Relaxed structures from a DFT study of the C11b MoSi2(110) / 11.3 F atoms per nm² / C11b MoSi2(110) junction

They can include metastable forms and reference structures, such as a clean host or a free molecule. Learned potentials proposed many of the starting structures, and made any amorphous part.

The stack (8 F, 41 Mo and 82 Si atoms, net moment 1 μB), relaxed in r2SCAN under constraints:
131
Lattice="9.0348 0 0 4.4962 7.8366 0 0 0 38" pbc="T T F"
Si 1.114 0.645 6.5
Si 5.632 0.645 6.5
Mo 3.383 1.959 6.5
Mo 7.9 1.959 6.5
Si 5.651 3.273 6.5
Si 10.169 3.273 6.5
Si 3.362 4.564 6.5
Si 7.88 4.564 6.5
Mo 5.631 5.877 6.5
Mo 10.148 5.877 6.5
Si 7.899 7.191 6.5
Si 12.417 7.191 6.5
Mo 0 0 8.764
Mo 4.517 0 8.764
Si 2.268 1.314 8.764
Si 6.786 1.314 8.764
Si 4.497 2.604 8.764
Si 9.014 2.604 8.764
Mo 2.248 3.918 8.764
Mo 6.765 3.918 8.764
Si 4.517 5.232 8.764
Si 9.034 5.232 8.764
Si 6.745 6.523 8.764
Si 11.262 6.523 8.764
Si 5.636 0.65 11.022
Si 1.117 0.655 11.03
Mo 3.379 1.966 11.018
Mo 7.903 1.962 11.012
Si 5.647 3.27 11.035
Si 10.165 3.273 11.039
Si 3.363 4.565 11.037
Si 7.889 4.562 11.033
Mo 5.631 5.878 11.021
Mo 10.151 5.873 11.018
Si 7.89 7.186 11.018
Si 12.411 7.191 11.032
Mo 4.514 0.002 13.239
Mo 9.021 0.009 13.27
Si 2.253 1.317 13.318
Si 6.781 1.314 13.278
Si 4.497 2.604 13.308
Si 9.06 2.633 13.339
Mo 6.763 3.906 13.276
Mo 11.265 3.911 13.305
Si 4.505 5.228 13.31
Si 9.024 5.22 13.326
Si 6.75 6.528 13.292
Si 11.257 6.527 13.303
Mo 5.632 5.882 15.43
Si 5.582 0.631 15.471
Mo 3.381 1.947 15.476
Mo 7.918 1.969 15.521
Si 5.669 3.298 15.54
Mo 10.134 5.89 15.475
Si 7.9 7.193 15.501
Si 12.444 7.187 15.516
Si 1.145 0.626 15.568
Si 3.333 4.554 15.552
Si 7.873 4.593 15.599
Mo 10.131 3.252 16.083
Si 7.695 1.514 17.889
F 3.671 2.116 17.975
F 10.429 6.14 17.981
F 10.6 3.295 18.256
F 6.142 0.729 18.439
F 8.375 7.357 18.44
F 3.733 4.523 18.466
F 8.599 0.42 18.644
F 7.586 2.648 19.075
Si 3.06 3.182 19.075
Si 9.784 7.077 19.158
Si 3.166 0.26 21.479
Si 5.371 1.548 21.49
Si 9.904 1.52 21.517
Mo 7.667 2.83 21.549
Mo 3.138 2.859 21.52
Si 5.432 4.192 21.49
Si 9.934 4.187 21.465
Si 7.619 5.448 21.48
Si 12.158 5.462 21.483
Mo 9.924 6.782 21.545
Si 7.71 0.241 21.553
Mo 5.398 6.771 21.603
Si 2.026 2.204 23.739
Si 6.557 2.21 23.727
Si 4.269 3.502 23.728
Si 8.778 3.496 23.722
Mo 11.048 4.811 23.749
Si 4.286 6.126 23.74
Si 8.788 6.118 23.737
Si 6.51 7.416 23.739
Mo 4.282 0.894 23.752
Mo 8.8 0.901 23.798
Mo 6.536 4.805 23.777
Si 11.036 7.421 23.755
Si 3.167 0.248 26.01
Si 7.681 0.247 26.022
Si 0.886 1.545 26.022
Si 5.399 1.543 26.008
Mo 3.149 2.854 26.028
Mo 7.665 2.855 26.025
Si 5.412 4.162 26.014
Si 9.931 4.166 26.006
Si 7.651 5.459 26.016
Si 12.164 5.457 26.008
Mo 5.398 6.769 26.023
Mo 9.913 6.772 26.029
Mo 4.282 0.895 28.28
Mo 8.8 0.895 28.28
Si 2.034 2.209 28.28
Si 6.551 2.209 28.28
Si 4.262 3.5 28.28
Si 8.779 3.5 28.28
Mo 6.531 4.814 28.28
Mo 11.048 4.814 28.28
Si 4.282 6.127 28.28
Si 8.799 6.127 28.28
Si 6.51 7.418 28.28
Si 11.028 7.418 28.28
Si 3.168 0.25 30.544
Si 7.686 0.25 30.544
Si 5.397 1.541 30.544
Si 9.914 1.541 30.544
Mo 3.148 2.854 30.544
Mo 7.665 2.854 30.544
Si 5.416 4.168 30.544
Si 9.934 4.168 30.544
Si 7.645 5.459 30.544
Si 12.162 5.459 30.544
Mo 5.396 6.773 30.544
Mo 9.913 6.773 30.544

One of the parted halves (2 F, 20 Mo and 41 Si atoms), relaxed in r2SCAN with the first 24 atoms held:
63
Lattice="9.0348 0 0 4.4962 7.8366 0 0 0 38" pbc="T T F"
Si 1.114 0.645 6.5
Si 5.632 0.645 6.5
Mo 3.383 1.959 6.5
Mo 7.9 1.959 6.5
Si 5.651 3.273 6.5
Si 10.169 3.273 6.5
Si 3.362 4.564 6.5
Si 7.88 4.564 6.5
Mo 5.631 5.877 6.5
Mo 10.148 5.877 6.5
Si 7.899 7.191 6.5
Si 12.417 7.191 6.5
Mo 0 0 8.764
Mo 4.517 0 8.764
Si 2.268 1.314 8.764
Si 6.786 1.314 8.764
Si 4.497 2.604 8.764
Si 9.014 2.604 8.764
Mo 2.248 3.918 8.764
Mo 6.765 3.918 8.764
Si 4.517 5.232 8.764
Si 9.034 5.232 8.764
Si 6.745 6.523 8.764
Si 11.262 6.523 8.764
Si 1.12 0.647 11.028
Si 5.635 0.649 11.033
Mo 3.382 1.96 11.012
Mo 7.901 1.959 11.016
Si 5.647 3.269 11.028
Si 10.165 3.269 11.032
Si 3.367 4.565 11.031
Si 7.888 4.568 11.03
Mo 5.631 5.877 11.016
Mo 10.149 5.877 11.023
Si 7.894 7.19 11.033
Si 12.409 7.186 11.031
Mo 4.512 0.009 13.282
Si 2.256 1.307 13.297
Si 6.788 1.314 13.315
Si 4.509 2.611 13.297
Si 9.01 2.6 13.307
Mo 2.254 3.908 13.289
Mo 6.77 3.919 13.254
Si 4.523 5.233 13.307
Si 9.034 5.232 13.312
Si 6.744 6.521 13.314
Si 11.262 6.523 13.312
Mo 13.528 7.834 13.255
Mo 3.379 1.965 15.489
Mo 7.905 1.955 15.452
Si 10.143 3.296 15.545
Si 3.354 4.597 15.547
Mo 5.632 5.871 15.453
Mo 10.147 5.879 15.454
Si 1.093 0.623 15.551
Si 5.621 0.632 15.57
Si 5.681 3.28 15.55
Si 7.854 4.556 15.552
Si 7.915 7.194 15.569
Si 12.436 7.21 15.552
Si 3.084 2.488 17.765
F 1.854 2.189 18.736
F 3.986 3.376 18.737

One of the parted halves (6 F, 21 Mo and 41 Si atoms), relaxed in r2SCAN with the first 24 atoms held:
68
Lattice="9.0348 0 0 4.4962 7.8366 0 0 0 38" pbc="T T F"
Mo 0.404 0.189 28.27
Mo 4.921 0.189 28.27
Si 2.672 1.503 28.27
Si 7.19 1.503 28.27
Si 4.901 2.794 28.27
Si 9.418 2.794 28.27
Mo 2.652 4.107 28.27
Mo 7.169 4.107 28.27
Si 4.92 5.421 28.27
Si 9.438 5.421 28.27
Si 7.149 6.712 28.27
Si 11.666 6.712 28.27
Si 1.518 0.834 30.534
Si 6.035 0.834 30.534
Mo 3.786 2.148 30.534
Mo 8.304 2.148 30.534
Si 6.055 3.462 30.534
Si 10.572 3.462 30.534
Si 3.766 4.753 30.534
Si 8.283 4.753 30.534
Mo 6.035 6.067 30.534
Mo 10.552 6.067 30.534
Si 8.303 7.38 30.534
Si 12.82 7.38 30.534
F 11.573 5.941 18.129
F 7.354 2.861 18.187
F 8.832 0.818 18.292
F 9.054 6.032 18.357
F 9.825 3.095 18.6
F 5.925 0.245 18.814
Si 8.549 2.211 19.014
Si 10.411 6.388 19.1
Mo 6.055 0.828 20.889
Si 1.496 0.831 21.49
Mo 8.253 2.11 21.537
Si 6.041 3.46 21.453
Si 10.626 3.479 21.457
Si 3.759 4.734 21.49
Si 8.272 4.719 21.474
Si 8.309 7.393 21.464
Si 12.827 7.354 21.493
Mo 3.838 2.13 21.591
Mo 6.033 6.066 21.584
Mo 10.57 6.085 21.569
Mo 4.932 0.193 23.741
Si 2.666 1.505 23.731
Si 7.141 1.476 23.692
Si 4.916 2.792 23.721
Si 9.424 2.794 23.733
Si 4.916 5.416 23.726
Si 9.425 5.409 23.732
Si 7.155 6.714 23.72
Si 11.682 6.725 23.746
Mo 0.413 0.198 23.778
Mo 2.645 4.113 23.781
Mo 7.175 4.106 23.772
Si 1.524 0.839 26.001
Si 6.038 0.836 25.99
Mo 3.788 2.145 26.02
Mo 8.303 2.146 26.031
Si 6.053 3.452 25.999
Si 10.565 3.459 26
Si 3.772 4.758 26.003
Si 8.289 4.751 25.999
Mo 6.034 6.066 26.021
Mo 10.549 6.069 26.029
Si 8.302 7.377 25.991
Si 12.812 7.384 26.005

One of the parted halves (8 F, 21 Mo and 42 Si atoms), relaxed in r2SCAN with the first 24 atoms held:
71
Lattice="9.0348 0 0 4.4962 7.8366 0 0 0 38" pbc="T T F"
Mo 0.404 0.189 28.27
Mo 4.921 0.189 28.27
Si 2.672 1.503 28.27
Si 7.19 1.503 28.27
Si 4.901 2.794 28.27
Si 9.418 2.794 28.27
Mo 2.652 4.107 28.27
Mo 7.169 4.107 28.27
Si 4.92 5.421 28.27
Si 9.438 5.421 28.27
Si 7.149 6.712 28.27
Si 11.666 6.712 28.27
Si 1.518 0.834 30.534
Si 6.035 0.834 30.534
Mo 3.786 2.148 30.534
Mo 8.304 2.148 30.534
Si 6.055 3.462 30.534
Si 10.572 3.462 30.534
Si 3.766 4.753 30.534
Si 8.283 4.753 30.534
Mo 6.035 6.067 30.534
Mo 10.552 6.067 30.534
Si 8.303 7.38 30.534
Si 12.82 7.38 30.534
F 8.169 3.08 18.076
F 3.831 3.158 18.11
F 11.781 5.972 18.195
F 8.937 0.696 18.303
F 3.121 0.75 18.338
F 9.268 5.924 18.266
F 1.485 2.578 18.711
F 6.013 0.225 18.797
Si 3.219 2.122 19.134
Si 8.83 2.067 19.094
Si 10.543 6.358 19.1
Mo 6.027 0.858 20.843
Si 6.045 3.473 21.441
Si 1.504 0.797 21.51
Mo 3.801 2.122 21.531
Mo 8.274 2.118 21.508
Si 10.569 3.535 21.522
Si 3.761 4.746 21.462
Si 8.253 4.738 21.454
Si 8.314 7.365 21.488
Si 12.822 7.355 21.507
Mo 6.032 6.061 21.595
Mo 10.572 6.101 21.562
Mo 4.929 0.198 23.726
Si 2.66 1.503 23.735
Si 7.143 1.477 23.698
Si 4.926 2.797 23.74
Si 9.416 2.79 23.748
Si 4.915 5.415 23.727
Si 9.424 5.411 23.734
Si 7.151 6.712 23.73
Si 11.682 6.727 23.747
Mo 0.405 0.203 23.775
Mo 2.656 4.105 23.761
Mo 7.18 4.098 23.761
Si 1.522 0.838 26.009
Si 6.036 0.836 25.994
Mo 3.789 2.144 26.019
Mo 8.303 2.148 26.022
Si 6.055 3.453 26.005
Si 10.57 3.462 26.002
Si 3.771 4.754 26.005
Si 8.287 4.752 26.006
Mo 6.034 6.064 26.012
Mo 10.549 6.069 26.02
Si 8.304 7.38 25.991
Si 12.814 7.383 26.01

One of the parted halves (1 F, 20 Mo and 40 Si atoms), relaxed in r2SCAN with the first 24 atoms held:
61
Lattice="9.0348 0 0 4.4962 7.8366 0 0 0 38" pbc="T T F"
Si 1.114 0.645 6.5
Si 5.632 0.645 6.5
Mo 3.383 1.959 6.5
Mo 7.9 1.959 6.5
Si 5.651 3.273 6.5
Si 10.169 3.273 6.5
Si 3.362 4.564 6.5
Si 7.88 4.564 6.5
Mo 5.631 5.877 6.5
Mo 10.148 5.877 6.5
Si 7.899 7.191 6.5
Si 12.417 7.191 6.5
Mo 0 0 8.764
Mo 4.517 0 8.764
Si 2.268 1.314 8.764
Si 6.786 1.314 8.764
Si 4.497 2.604 8.764
Si 9.014 2.604 8.764
Mo 2.248 3.918 8.764
Mo 6.765 3.918 8.764
Si 4.517 5.232 8.764
Si 9.034 5.232 8.764
Si 6.745 6.523 8.764
Si 11.262 6.523 8.764
Si 1.121 0.645 11.026
Si 5.638 0.648 11.024
Mo 3.384 1.958 11.022
Mo 7.901 1.959 11.027
Si 5.646 3.272 11.026
Si 10.164 3.269 11.024
Si 3.371 4.568 11.03
Si 7.884 4.568 11.026
Mo 5.632 5.877 11.019
Mo 10.149 5.877 11.022
Si 7.892 7.186 11.03
Si 12.415 7.185 11.026
Si 2.274 1.315 13.304
Si 6.789 1.314 13.299
Si 4.495 2.601 13.304
Si 9.014 2.602 13.299
Mo 2.251 3.918 13.269
Mo 6.754 3.939 13.282
Si 4.526 5.236 13.322
Si 9.039 5.233 13.304
Si 6.738 6.517 13.323
Si 11.261 6.519 13.304
Mo 4.51 7.813 13.282
Mo 9.014 7.835 13.269
Mo 7.902 1.958 15.433
Si 1.083 0.682 15.535
Mo 3.385 1.958 15.454
Si 5.686 3.234 15.535
Si 3.323 4.538 15.521
Si 7.898 4.514 15.535
Mo 10.15 5.876 15.454
Si 7.942 7.214 15.522
Si 12.402 7.237 15.535
Si 5.619 0.635 15.565
Si 10.185 3.28 15.565
Mo 5.632 5.876 15.678
F 5.632 5.876 17.596

One of the parted halves (7 F, 21 Mo and 42 Si atoms), relaxed in r2SCAN with the first 24 atoms held:
70
Lattice="9.0348 0 0 4.4962 7.8366 0 0 0 38" pbc="T T F"
Mo 0.404 0.189 28.27
Mo 4.921 0.189 28.27
Si 2.672 1.503 28.27
Si 7.19 1.503 28.27
Si 4.901 2.794 28.27
Si 9.418 2.794 28.27
Mo 2.652 4.107 28.27
Mo 7.169 4.107 28.27
Si 4.92 5.421 28.27
Si 9.438 5.421 28.27
Si 7.149 6.712 28.27
Si 11.666 6.712 28.27
Si 1.518 0.834 30.534
Si 6.035 0.834 30.534
Mo 3.786 2.148 30.534
Mo 8.304 2.148 30.534
Si 6.055 3.462 30.534
Si 10.572 3.462 30.534
Si 3.766 4.753 30.534
Si 8.283 4.753 30.534
Mo 6.035 6.067 30.534
Mo 10.552 6.067 30.534
Si 8.303 7.38 30.534
Si 12.82 7.38 30.534
F 11.398 6.599 18.027
F 4.636 2.676 18.054
F 7.47 2.845 18.123
F 8.954 0.809 18.301
F 3.126 0.724 18.387
F 8.965 6.213 18.402
F 9.907 3.097 18.661
Si 8.617 2.194 19.009
Si 4.225 1.595 19.128
Si 10.273 6.745 19.126
Mo 5.997 0.816 20.846
Si 10.631 3.499 21.406
Si 1.487 0.842 21.476
Mo 8.265 2.123 21.53
Si 6.063 3.463 21.484
Si 3.745 4.741 21.452
Si 8.274 4.72 21.467
Si 12.821 7.383 21.491
Mo 3.826 2.142 21.572
Mo 6.031 6.067 21.585
Mo 10.566 6.106 21.57
Si 8.287 7.371 21.556
Si 2.65 1.505 23.734
Si 7.153 1.481 23.689
Si 4.922 2.796 23.731
Si 9.424 2.797 23.72
Si 4.912 5.417 23.717
Si 9.428 5.401 23.732
Si 7.145 6.71 23.745
Si 11.677 6.728 23.732
Mo 0.414 0.194 23.78
Mo 4.923 0.19 23.756
Mo 2.651 4.108 23.771
Mo 7.178 4.115 23.777
Si 1.521 0.84 26.005
Si 6.04 0.837 25.993
Mo 3.787 2.146 26.029
Mo 8.302 2.148 26.029
Si 6.053 3.454 26
Si 10.566 3.459 25.995
Si 3.77 4.755 25.993
Si 8.29 4.753 26.004
Mo 6.032 6.065 26.025
Mo 10.551 6.068 26.029
Si 8.301 7.379 25.986
Si 12.812 7.383 26

One of the parted halves (20 Mo and 40 Si atoms), relaxed in r2SCAN with the first 24 atoms held:
60
Lattice="9.0348 0 0 4.4962 7.8366 0 0 0 38" pbc="T T F"
Si 1.114 0.645 6.5
Si 5.632 0.645 6.5
Mo 3.383 1.959 6.5
Mo 7.9 1.959 6.5
Si 5.651 3.273 6.5
Si 10.169 3.273 6.5
Si 3.362 4.564 6.5
Si 7.88 4.564 6.5
Mo 5.631 5.877 6.5
Mo 10.148 5.877 6.5
Si 7.899 7.191 6.5
Si 12.417 7.191 6.5
Mo 0 0 8.764
Mo 4.517 0 8.764
Si 2.268 1.314 8.764
Si 6.786 1.314 8.764
Si 4.497 2.604 8.764
Si 9.014 2.604 8.764
Mo 2.248 3.918 8.764
Mo 6.765 3.918 8.764
Si 4.517 5.232 8.764
Si 9.034 5.232 8.764
Si 6.745 6.523 8.764
Si 11.262 6.523 8.764
Si 1.121 0.648 11.03
Si 5.638 0.648 11.031
Mo 3.383 1.958 11.016
Mo 7.901 1.958 11.016
Si 5.645 3.268 11.031
Si 10.163 3.268 11.03
Si 3.369 4.566 11.03
Si 7.886 4.566 11.03
Mo 5.631 5.876 11.016
Mo 10.149 5.876 11.016
Si 7.893 7.186 11.03
Si 12.411 7.186 11.03
Si 2.272 1.313 13.31
Si 6.789 1.313 13.31
Si 4.494 2.6 13.311
Si 9.012 2.6 13.31
Mo 2.249 3.916 13.265
Mo 6.766 3.916 13.265
Si 4.52 5.231 13.31
Si 9.037 5.231 13.31
Si 6.742 6.518 13.31
Si 11.26 6.518 13.31
Mo 4.496 7.834 13.265
Mo 9.014 7.834 13.265
Si 1.102 0.635 15.545
Si 5.619 0.635 15.546
Mo 3.383 1.956 15.459
Mo 7.901 1.955 15.458
Si 5.665 3.278 15.547
Si 10.182 3.277 15.546
Si 3.351 4.553 15.545
Si 7.867 4.553 15.547
Mo 5.63 5.875 15.458
Mo 10.149 5.874 15.458
Si 7.913 7.196 15.547
Si 12.43 7.196 15.545

One of the parted halves (8 F, 21 Mo and 42 Si atoms), relaxed in r2SCAN with the first 24 atoms held:
71
Lattice="9.0348 0 0 4.4962 7.8366 0 0 0 38" pbc="T T F"
Mo 0.404 0.189 28.27
Mo 4.921 0.189 28.27
Si 2.672 1.503 28.27
Si 7.19 1.503 28.27
Si 4.901 2.794 28.27
Si 9.418 2.794 28.27
Mo 2.652 4.107 28.27
Mo 7.169 4.107 28.27
Si 4.92 5.421 28.27
Si 9.438 5.421 28.27
Si 7.149 6.712 28.27
Si 11.666 6.712 28.27
Si 1.518 0.834 30.534
Si 6.035 0.834 30.534
Mo 3.786 2.148 30.534
Mo 8.304 2.148 30.534
Si 6.055 3.462 30.534
Si 10.572 3.462 30.534
Si 3.766 4.753 30.534
Si 8.283 4.753 30.534
Mo 6.035 6.067 30.534
Mo 10.552 6.067 30.534
Si 8.303 7.38 30.534
Si 12.82 7.38 30.534
F 9.043 1.572 18.074
F 11.457 5.596 18.113
F 4.326 3.269 18.201
F 3.029 1.116 18.259
F 7.358 3.424 18.303
F 9.016 6.188 18.335
F 9.779 3.857 18.711
F 5.5 1.122 18.796
Si 4.04 1.999 19.099
Si 8.493 2.646 19.094
Si 10.25 5.585 19.133
Mo 6.054 0.814 20.844
Si 12.827 7.365 21.442
Si 1.491 0.814 21.454
Mo 8.263 2.136 21.508
Si 10.636 3.422 21.522
Si 6.034 3.475 21.508
Si 3.759 4.75 21.463
Si 8.245 4.758 21.51
Mo 10.538 6.09 21.53
Si 8.297 7.396 21.487
Mo 3.829 2.147 21.562
Mo 6.03 6.065 21.595
Mo 4.934 0.191 23.726
Si 2.657 1.495 23.734
Si 7.145 1.475 23.698
Si 4.922 2.799 23.747
Si 9.415 2.793 23.748
Si 4.913 5.419 23.728
Si 9.433 5.41 23.735
Si 7.151 6.713 23.73
Si 11.683 6.731 23.74
Mo 0.401 0.202 23.761
Mo 2.652 4.111 23.761
Mo 7.183 4.101 23.775
Si 1.52 0.838 26.006
Si 6.037 0.834 25.994
Mo 3.787 2.145 26.02
Mo 8.304 2.147 26.022
Si 6.055 3.454 26.01
Si 10.571 3.46 26.002
Si 3.77 4.756 26.005
Si 8.289 4.755 26.009
Mo 6.032 6.067 26.012
Mo 10.55 6.07 26.019
Si 8.303 7.381 25.991
Si 12.813 7.384 26.005

One of the parted halves (1 F, 20 Mo and 40 Si atoms), relaxed in r2SCAN with the first 24 atoms held:
61
Lattice="9.0348 0 0 4.4962 7.8366 0 0 0 38" pbc="T T F"
Si 1.114 0.645 6.5
Si 5.632 0.645 6.5
Mo 3.383 1.959 6.5
Mo 7.9 1.959 6.5
Si 5.651 3.273 6.5
Si 10.169 3.273 6.5
Si 3.362 4.564 6.5
Si 7.88 4.564 6.5
Mo 5.631 5.877 6.5
Mo 10.148 5.877 6.5
Si 7.899 7.191 6.5
Si 12.417 7.191 6.5
Mo 0 0 8.764
Mo 4.517 0 8.764
Si 2.268 1.314 8.764
Si 6.786 1.314 8.764
Si 4.497 2.604 8.764
Si 9.014 2.604 8.764
Mo 2.248 3.918 8.764
Mo 6.765 3.918 8.764
Si 4.517 5.232 8.764
Si 9.034 5.232 8.764
Si 6.745 6.523 8.764
Si 11.262 6.523 8.764
Si 1.12 0.65 11.026
Si 5.639 0.65 11.026
Mo 3.384 1.957 11.013
Mo 7.901 1.959 11.013
Si 5.643 3.269 11.032
Si 3.369 4.568 11.034
Si 7.887 4.567 11.026
Mo 5.628 5.876 11.017
Mo 10.147 5.88 11.013
Si 7.89 7.186 11.027
Si 12.409 7.186 11.032
Si 10.167 3.272 11.05
Si 2.27 1.315 13.308
Si 6.787 1.314 13.299
Si 4.483 2.61 13.308
Si 9.014 2.604 13.317
Mo 6.763 3.916 13.26
Mo 11.273 3.913 13.262
Si 4.509 5.228 13.34
Si 9.036 5.232 13.308
Si 6.747 6.524 13.305
Si 11.26 6.507 13.308
Mo 9.011 7.835 13.253
Mo 13.528 7.836 13.26
Si 1.093 0.647 15.524
Si 5.627 0.643 15.512
Mo 3.389 1.947 15.461
Mo 7.893 1.954 15.464
Si 5.637 3.296 15.506
Si 7.87 4.543 15.524
Mo 5.654 5.891 15.458
Mo 10.14 5.889 15.461
Si 7.919 7.203 15.535
Si 12.43 7.166 15.505
Si 10.215 3.3 15.552
Si 3.362 4.563 15.901
F 3.505 4.649 17.547

One of the parted halves (7 F, 21 Mo and 42 Si atoms), relaxed in r2SCAN with the first 24 atoms held:
70
Lattice="9.0348 0 0 4.4962 7.8366 0 0 0 38" pbc="T T F"
Mo 0.404 0.189 28.27
Mo 4.921 0.189 28.27
Si 2.672 1.503 28.27
Si 7.19 1.503 28.27
Si 4.901 2.794 28.27
Si 9.418 2.794 28.27
Mo 2.652 4.107 28.27
Mo 7.169 4.107 28.27
Si 4.92 5.421 28.27
Si 9.438 5.421 28.27
Si 7.149 6.712 28.27
Si 11.666 6.712 28.27
Si 1.518 0.834 30.534
Si 6.035 0.834 30.534
Mo 3.786 2.148 30.534
Mo 8.304 2.148 30.534
Si 6.055 3.462 30.534
Si 10.572 3.462 30.534
Si 3.766 4.753 30.534
Si 8.283 4.753 30.534
Mo 6.035 6.067 30.534
Mo 10.552 6.067 30.534
Si 8.303 7.38 30.534
Si 12.82 7.38 30.534
F 4.373 2.414 17.944
F 11.221 6.375 18.003
F 9.396 2.082 18.148
F 7.489 3.678 18.409
F 8.794 6.055 18.408
F 2.857 0.516 18.49
F 7.036 1.251 18.638
Si 3.966 1.454 19.134
Si 8.15 2.397 19.08
Si 10.121 6.531 19.132
Mo 5.941 0.763 20.672
Si 10.608 3.478 21.426
Si 1.49 0.831 21.469
Mo 3.826 2.112 21.543
Mo 8.324 2.172 21.549
Si 6.064 3.427 21.496
Si 3.737 4.734 21.454
Si 8.272 4.741 21.488
Mo 10.546 6.111 21.548
Si 12.808 7.421 21.483
Mo 6.025 6.055 21.588
Si 8.275 7.364 21.581
Si 7.155 1.484 23.644
Si 2.651 1.501 23.73
Si 4.918 2.788 23.735
Si 9.431 2.801 23.732
Si 4.91 5.413 23.721
Si 9.428 5.404 23.736
Si 11.674 6.73 23.735
Mo 0.412 0.185 23.778
Mo 4.914 0.185 23.766
Mo 2.655 4.107 23.764
Mo 7.169 4.114 23.781
Si 7.139 6.704 23.757
Si 1.521 0.839 26.005
Si 6.044 0.839 25.99
Mo 3.787 2.149 26.027
Mo 8.303 2.147 26.028
Si 6.053 3.453 25.998
Si 10.568 3.458 25.998
Si 3.771 4.756 25.995
Si 8.288 4.753 26.007
Mo 6.031 6.066 26.03
Mo 10.553 6.066 26.027
Si 8.302 7.38 25.987
Si 12.811 7.384 25.997

One of the parted halves (2 F, 20 Mo and 41 Si atoms), relaxed in r2SCAN with the first 24 atoms held:
63
Lattice="9.0348 0 0 4.4962 7.8366 0 0 0 38" pbc="T T F"
Si 1.114 0.645 6.5
Si 5.632 0.645 6.5
Mo 3.383 1.959 6.5
Mo 7.9 1.959 6.5
Si 5.651 3.273 6.5
Si 10.169 3.273 6.5
Si 3.362 4.564 6.5
Si 7.88 4.564 6.5
Mo 5.631 5.877 6.5
Mo 10.148 5.877 6.5
Si 7.899 7.191 6.5
Si 12.417 7.191 6.5
Mo 0 0 8.764
Mo 4.517 0 8.764
Si 2.268 1.314 8.764
Si 6.786 1.314 8.764
Si 4.497 2.604 8.764
Si 9.014 2.604 8.764
Mo 2.248 3.918 8.764
Mo 6.765 3.918 8.764
Si 4.517 5.232 8.764
Si 9.034 5.232 8.764
Si 6.745 6.523 8.764
Si 11.262 6.523 8.764
Si 1.118 0.649 11.033
Si 5.638 0.647 11.028
Mo 3.383 1.959 11.016
Mo 7.9 1.96 11.012
Si 5.648 3.269 11.031
Si 10.164 3.269 11.028
Si 3.37 4.568 11.03
Si 7.885 4.565 11.031
Mo 5.631 5.877 11.023
Mo 10.148 5.877 11.016
Si 7.891 7.187 11.03
Si 12.411 7.19 11.033
Mo 9.03 0.009 13.282
Si 2.27 1.314 13.315
Si 6.774 1.307 13.297
Si 4.493 2.6 13.307
Si 9.027 2.611 13.297
Mo 2.252 3.919 13.254
Mo 6.772 3.908 13.289
Si 4.517 5.232 13.312
Si 9.04 5.233 13.307
Si 6.745 6.523 13.312
Si 11.262 6.521 13.315
Mo 9.011 7.834 13.254
Mo 3.388 1.955 15.452
Mo 7.896 1.966 15.489
Si 5.625 3.297 15.546
Si 7.872 4.598 15.545
Mo 5.63 5.879 15.454
Mo 10.15 5.871 15.453
Si 1.103 0.633 15.57
Si 5.61 0.623 15.55
Si 10.198 3.28 15.551
Si 3.337 4.556 15.552
Si 7.919 7.21 15.552
Si 12.433 7.195 15.57
Si 7.585 2.492 17.762
F 6.359 2.169 18.731
F 8.462 3.407 18.733

One of the parted halves (6 F, 21 Mo and 41 Si atoms), relaxed in r2SCAN with the first 24 atoms held:
68
Lattice="9.0348 0 0 4.4962 7.8366 0 0 0 38" pbc="T T F"
Mo 0.404 0.189 28.27
Mo 4.921 0.189 28.27
Si 2.672 1.503 28.27
Si 7.19 1.503 28.27
Si 4.901 2.794 28.27
Si 9.418 2.794 28.27
Mo 2.652 4.107 28.27
Mo 7.169 4.107 28.27
Si 4.92 5.421 28.27
Si 9.438 5.421 28.27
Si 7.149 6.712 28.27
Si 11.666 6.712 28.27
Si 1.518 0.834 30.534
Si 6.035 0.834 30.534
Mo 3.786 2.148 30.534
Mo 8.304 2.148 30.534
Si 6.055 3.462 30.534
Si 10.572 3.462 30.534
Si 3.766 4.753 30.534
Si 8.283 4.753 30.534
Mo 6.035 6.067 30.534
Mo 10.552 6.067 30.534
Si 8.303 7.38 30.534
Si 12.82 7.38 30.534
F 2.829 1.825 18.166
F 11.735 5.917 18.179
F 9.231 6.077 18.222
F 4.699 3.417 18.33
F 6.097 0.243 18.802
Si 10.522 6.381 19.098
Si 3.791 2.487 19.235
F 8.295 3.909 19.876
Mo 6.054 0.853 20.881
Si 8.274 4.829 21.314
Si 1.486 0.832 21.474
Mo 8.245 2.102 21.525
Si 6.002 3.478 21.546
Si 3.763 4.78 21.483
Si 8.303 7.388 21.491
Si 12.825 7.401 21.475
Mo 3.818 2.148 21.563
Si 10.591 3.457 21.564
Mo 6.027 6.07 21.589
Mo 10.566 6.069 21.552
Mo 4.929 0.184 23.732
Si 7.147 1.488 23.659
Si 9.394 2.788 23.738
Si 4.918 5.42 23.733
Si 9.429 5.406 23.738
Si 7.154 6.705 23.725
Si 11.681 6.728 23.742
Mo 0.405 0.194 23.777
Si 2.654 1.487 23.755
Si 4.922 2.793 23.76
Mo 2.653 4.099 23.757
Mo 7.174 4.112 23.767
Si 1.52 0.837 26.009
Si 6.038 0.835 25.992
Mo 3.789 2.146 26.024
Mo 8.303 2.146 26.019
Si 6.061 3.459 25.997
Si 10.568 3.459 26.001
Si 3.77 4.756 26.013
Si 8.285 4.753 26.01
Mo 6.033 6.068 26.019
Mo 10.55 6.065 26.02
Si 8.304 7.378 25.99
Si 12.812 7.383 26.007
